Relaxed structures: Im-3m Na(100) on Pnnm PtO2(110)

5 cells of Na(100) on 4 of PtO2(110), with [012] along [1-12]; the film is strained by −3.5% and −4.6% in the plane and +6.9% along its normal. The learned potential PET-MAD placed the film on the substrate, for up to three pairs of terminations. DFT then relaxed up to 6 Å on each side of the interface, with the rest of the substrate held and the rest of the film rigid, and the same atoms of each slab alone.

The interface (Na30O112Pt56), relaxed in r2SCAN+rVV10:
198
Lattice="6.3087 6.3826 0 -6.3087 6.3826 0 0 0 48" pbc="T T F"
O -0.003 3.169 7.242
O -3.157 9.551 7.242
O -0.003 9.551 7.242
O 3.151 9.551 7.242
O -4.733 5.237 8.163
O -1.579 5.237 8.163
O 1.576 5.237 8.163
O 4.73 5.237 8.163
Pt -0.003 0.066 8.438
Pt -1.58 3.268 8.44
Pt 1.574 3.268 8.44
Pt -3.157 6.448 8.438
Pt -0.003 6.449 8.438
Pt 3.151 6.448 8.438
O -4.735 7.67 8.448
O -1.58 7.67 8.448
O 1.574 7.67 8.448
O 4.728 7.67 8.448
Pt -1.58 9.65 8.44
Pt 1.574 9.65 8.44
O -3.157 3.429 9.696
O -0.003 3.429 9.696
O 3.152 3.429 9.696
O -0.003 9.811 9.696
O -3.154 6.037 10.434
O 0 6.037 10.434
O 3.154 6.037 10.434
O 0 12.42 10.434
O -1.578 1.908 11.329
O 1.577 1.908 11.329
O -1.578 8.29 11.329
O 1.577 8.29 11.329
Pt -0.001 3.126 11.65
Pt -3.155 9.508 11.65
Pt -0.001 9.508 11.65
Pt 3.153 9.508 11.65
Pt -4.732 6.321 11.651
Pt -1.578 6.321 11.651
Pt 1.577 6.321 11.651
Pt 4.731 6.321 11.651
O -1.579 4.341 11.958
O 1.576 4.341 11.958
O -1.579 10.723 11.958
O 1.576 10.723 11.958
O 0 0.242 12.863
O -3.154 6.625 12.863
O 0 6.625 12.863
O 3.154 6.625 12.863
O 0 2.8 13.632
O -3.154 9.182 13.632
O 0 9.182 13.632
O 3.154 9.182 13.632
O -4.731 5.104 14.524
O -1.577 5.104 14.524
O 1.577 5.104 14.524
O 4.731 5.104 14.524
Pt -1.577 3.125 14.843
Pt 1.577 3.125 14.843
Pt -3.154 6.316 14.843
Pt 0 6.316 14.843
Pt 3.154 6.316 14.843
Pt -1.577 9.508 14.843
Pt 1.577 9.508 14.843
Pt 0 12.699 14.843
O -4.731 7.529 15.162
O -1.577 7.529 15.162
O 1.577 7.529 15.162
O 4.731 7.529 15.162
O -3.154 3.45 16.054
O 0 3.45 16.054
O 3.154 3.45 16.054
O 0 9.833 16.054
O -3.154 6.008 16.823
O 0 6.008 16.823
O 3.154 6.008 16.823
O 0 12.39 16.823
O -1.577 1.929 17.715
O 1.577 1.929 17.715
O -1.577 8.312 17.715
O 1.577 8.312 17.715
Pt 0 3.142 18.034
Pt -4.731 6.333 18.034
Pt -1.577 6.333 18.034
Pt 1.577 6.333 18.034
Pt 4.732 6.333 18.034
Pt -3.154 9.524 18.034
Pt 0 9.524 18.034
Pt 3.154 9.524 18.034
O -1.577 4.354 18.353
O 1.577 4.354 18.353
O -1.577 10.737 18.353
O 1.577 10.737 18.353
O 0 0.276 19.245
O -3.154 6.658 19.245
O 0 6.658 19.245
O 3.154 6.658 19.245
O 0 2.833 20.014
O -3.154 9.215 20.014
O 0 9.216 20.014
O 3.154 9.216 20.014
O -4.731 5.137 20.906
O -1.577 5.137 20.906
O 1.577 5.137 20.906
O 4.731 5.137 20.906
Pt -1.577 3.158 21.225
Pt 1.577 3.158 21.225
Pt -3.154 6.349 21.225
Pt 0 6.349 21.225
Pt 3.154 6.349 21.225
Pt -1.577 9.541 21.225
Pt 1.577 9.541 21.225
Pt 0 12.732 21.225
O -4.731 7.562 21.544
O -1.577 7.562 21.544
O 1.577 7.562 21.544
O 4.731 7.562 21.544
O -3.154 3.483 22.436
O 0 3.483 22.436
O 3.154 3.483 22.436
O 0 9.866 22.436
O -3.154 6.041 23.206
O 0 6.041 23.206
O 3.154 6.041 23.206
O 0 12.423 23.206
O -1.579 1.962 24.101
O 1.576 1.963 24.101
O -1.578 8.345 24.101
O 1.576 8.345 24.101
Pt -0.001 3.17 24.434
Pt -4.732 6.365 24.391
Pt -1.577 6.365 24.391
Pt 1.577 6.365 24.391
Pt 4.731 6.365 24.391
Pt -3.155 9.554 24.434
Pt -0.002 9.552 24.434
Pt 3.153 9.553 24.434
O -1.578 4.387 24.748
O 1.576 4.387 24.749
O -1.578 10.769 24.749
O 1.576 10.769 24.748
O -0.001 0.248 25.565
O -3.155 6.638 25.563
O 0 6.63 25.565
O 3.154 6.632 25.564
O -0.004 2.831 26.434
O -3.158 9.218 26.435
O -0.005 9.213 26.434
O 3.15 9.214 26.434
O -4.738 5.189 27.373
O -1.579 5.19 27.374
O 1.571 5.19 27.378
O 4.729 5.189 27.378
Pt -1.581 3.195 27.646
Pt 1.572 3.2 27.648
Pt -1.581 9.582 27.649
Pt 1.572 9.578 27.647
Pt -3.159 6.368 27.793
Pt -0.005 6.368 27.809
Pt 3.15 6.361 27.803
Pt -0.006 12.75 27.807
O -4.736 7.607 28.252
O -1.585 7.608 28.256
O 1.572 7.605 28.259
O 4.726 7.605 28.254
O -3.161 3.463 28.942
O -0.001 3.461 28.94
O 3.15 3.475 28.94
O -0.003 9.845 28.941
Na -4.738 4.931 29.804
Na -1.576 4.912 29.8
Na 1.569 4.909 29.853
Na 4.735 4.891 29.861
Na 3.146 7.945 30.015
Na -3.208 7.981 30.035
Na -0.041 1.599 30.079
Na -0.014 7.983 30.079
Na -3.341 3.463 32.761
Na -2.111 6.45 32.928
Na -5.513 6.14 33.382
Na 0.06 3.805 33.485
Na 3.775 6.685 33.586
Na -2.853 9.622 33.658
Na 0.487 8.118 34.071
Na 0.521 1.758 36.425
Na 1.782 5.588 36.425
Na -2.003 6.864 36.425
Na 3.044 9.417 36.425
Na -0.741 10.694 36.425
Na -0.749 4.3 38.65
Na -4.534 5.576 38.65
Na 4.298 6.852 38.65
Na 0.513 8.129 38.65
Na -3.273 9.406 38.65
Na 0.515 1.749 40.907
Na 1.777 5.579 40.907
Na -2.009 6.855 40.907
Na 3.038 9.408 40.907
Na -0.747 10.685 40.907

The strained slab of Im-3m Na(100) alone (Na30), relaxed in r2SCAN+rVV10:
30
Lattice="6.3087 6.3826 0 -6.3087 6.3826 0 0 0 25.6" pbc="T T F"
Na -0.758 4.287 7.186
Na -4.548 5.586 7.203
Na 4.285 6.838 7.191
Na 0.506 8.123 7.19
Na -3.279 9.402 7.195
Na 0.485 1.763 9.514
Na 1.759 5.573 9.511
Na -2.026 6.858 9.503
Na 3.013 9.402 9.506
Na -0.76 10.688 9.509
Na -0.773 4.309 11.728
Na -4.55 5.58 11.722
Na 4.279 6.854 11.73
Na 0.49 8.13 11.728
Na -3.287 9.405 11.727
Na 0.495 1.752 13.932
Na 1.756 5.581 13.932
Na -2.029 6.857 13.932
Na 3.018 9.411 13.932
Na -0.767 10.687 13.932
Na -0.775 4.293 16.156
Na -4.56 5.569 16.156
Na 4.272 6.846 16.156
Na 0.487 8.122 16.156
Na -3.299 9.399 16.156
Na 0.489 1.743 18.413
Na 1.751 5.572 18.413
Na -2.035 6.849 18.413
Na 3.012 9.402 18.413
Na -0.773 10.678 18.413
